Relaxed structures: P21/m NbSe3(001) on Fm-3m Pb(110)

1 cell of NbSe3(001) on 2 of Pb(110), with [010] along [1-10]; the film is strained by +0.4% and −1.6% in the plane and +0.9% along its normal. The learned potential PET-MAD placed the film on the substrate, for up to three pairs of terminations. DFT then relaxed up to 6 Å on each side of the interface, with the rest of the substrate held and the rest of the film rigid, and the same atoms of each slab alone.

The interface (6 Nb, 14 Pb and 18 Se atoms), relaxed in r2SCAN+rVV10:
38
Lattice="3.5091 0 0 0 9.9252 0 0 0 40.32" pbc="T T F"
Pb 3.505 4.96 7.354
Pb 3.505 9.923 7.354
Pb 1.746 2.477 8.836
Pb 1.746 7.439 8.836
Pb 0.004 0.001 10.667
Pb 0.004 4.963 10.667
Pb 1.754 2.481 12.401
Pb 1.754 7.444 12.401
Pb 0.006 4.901 14.12
Pb 0.013 0.08 14.222
Pb 1.787 7.53 15.809
Pb 1.776 2.41 16.032
Pb 0.054 5.121 17.564
Pb 0.029 9.877 17.581
Se 0.084 7.219 19.686
Se 0.087 4.043 20.406
Se 1.842 1.154 20.534
Nb 1.841 5.902 21.141
Nb 0.088 2.068 22.321
Se 1.842 0.11 22.777
Se 0.087 6.844 22.831
Se 1.842 3.897 23.095
Se 0.09 2.073 25.072
Se 0.086 5.833 25.385
Se 1.844 9.148 25.384
Nb 1.842 3.89 25.834
Nb 0.09 0.076 27.141
Se 0.09 4.769 27.605
Se 1.844 1.96 27.773
Se 1.844 8.332 28.214
Se 0.093 0.304 30.028
Se 1.844 3.254 30.282
Se 0.09 6.565 30.515
Nb 1.846 8.514 30.938
Nb 0.085 2.132 31.91
Se 1.838 3.913 32.698
Se 0.091 7.491 32.654
Se 1.843 0.481 32.947

The strained slab of P21/m NbSe3(001) alone (6 Nb and 18 Se atoms), relaxed in r2SCAN+rVV10:
24
Lattice="3.5091 0 0 0 9.9252 0 0 0 26.88" pbc="T T F"
Se 0.093 7.264 6.859
Se 0.093 4.111 7.456
Se 1.847 1.277 7.599
Nb 1.847 5.965 8.222
Nb 0.092 2.147 9.367
Se 1.847 0.19 9.768
Se 0.092 6.856 9.969
Se 1.846 3.951 10.184
Se 0.095 2.09 12.142
Se 0.091 5.849 12.455
Se 1.849 9.165 12.454
Nb 1.847 3.906 12.905
Nb 0.095 0.093 14.211
Se 0.095 4.785 14.675
Se 1.849 1.977 14.843
Se 1.849 8.348 15.284
Se 0.098 0.32 17.098
Se 1.849 3.271 17.352
Se 0.096 6.582 17.585
Nb 1.851 8.531 18.008
Nb 0.09 2.149 18.98
Se 0.096 7.508 19.724
Se 1.843 3.929 19.768
Se 1.849 0.498 20.017

The interface (6 Nb, 14 Pb and 18 Se atoms), relaxed in r2SCAN+rVV10:
38
Lattice="3.5091 0 0 0 9.9252 0 0 0 40.32" pbc="T T F"
Pb 3.505 4.96 7.02
Pb 3.505 9.923 7.02
Pb 1.746 2.477 8.503
Pb 1.746 7.439 8.503
Pb 0.004 0.001 10.334
Pb 0.004 4.963 10.334
Pb 1.754 2.481 12.068
Pb 1.754 7.444 12.068
Pb 0.002 5.004 13.823
Pb 0.003 9.873 13.894
Pb 1.758 2.413 15.501
Pb 1.759 7.521 15.62
Pb 0.006 0.041 17.245
Pb 0.002 4.888 17.323
Se 3.504 2.698 19.217
Se 3.501 5.719 20.194
Se 1.747 8.702 20.405
Nb 1.748 3.807 20.887
Nb 3.501 7.624 22.132
Se 3.5 2.751 22.441
Se 1.747 9.568 22.581
Se 1.747 5.822 22.902
Se 3.501 7.835 24.87
Se 3.503 4.288 25.315
Se 1.749 1.478 25.478
Nb 1.746 6.174 25.948
Nb 3.503 2.36 27.249
Se 1.749 0.419 27.693
Se 3.502 7.021 27.709
Se 1.748 4.174 28.015
Se 3.508 2.311 29.973
Se 1.75 9.299 30.178
Se 3.505 6.067 30.391
Nb 1.749 4.11 30.777
Nb 3.508 0.277 31.906
Se 3.505 4.987 32.548
Se 1.75 2.139 32.683
Se 1.746 8.966 33.316

The strained slab of P21/m NbSe3(001) alone (6 Nb and 18 Se atoms), relaxed in r2SCAN+rVV10:
24
Lattice="3.5091 0 0 0 9.9252 0 0 0 26.88" pbc="T T F"
Se 3.5 5.746 6.898
Se 3.5 2.33 7.085
Se 1.745 8.682 7.141
Nb 1.746 4.08 7.926
Nb 3.499 7.653 8.863
Se 1.745 9.622 9.267
Se 3.5 2.976 9.549
Se 1.745 5.95 9.794
Se 3.498 7.833 11.587
Se 3.5 4.286 12.032
Se 1.746 1.476 12.195
Nb 1.744 6.172 12.665
Nb 3.501 2.358 13.966
Se 1.747 0.417 14.409
Se 3.5 7.019 14.426
Se 1.746 4.172 14.732
Se 3.505 2.309 16.69
Se 1.747 9.297 16.895
Se 3.502 6.065 17.108
Nb 1.747 4.108 17.494
Nb 3.505 0.275 18.623
Se 3.503 4.985 19.264
Se 1.748 2.138 19.4
Se 1.743 8.964 20.032
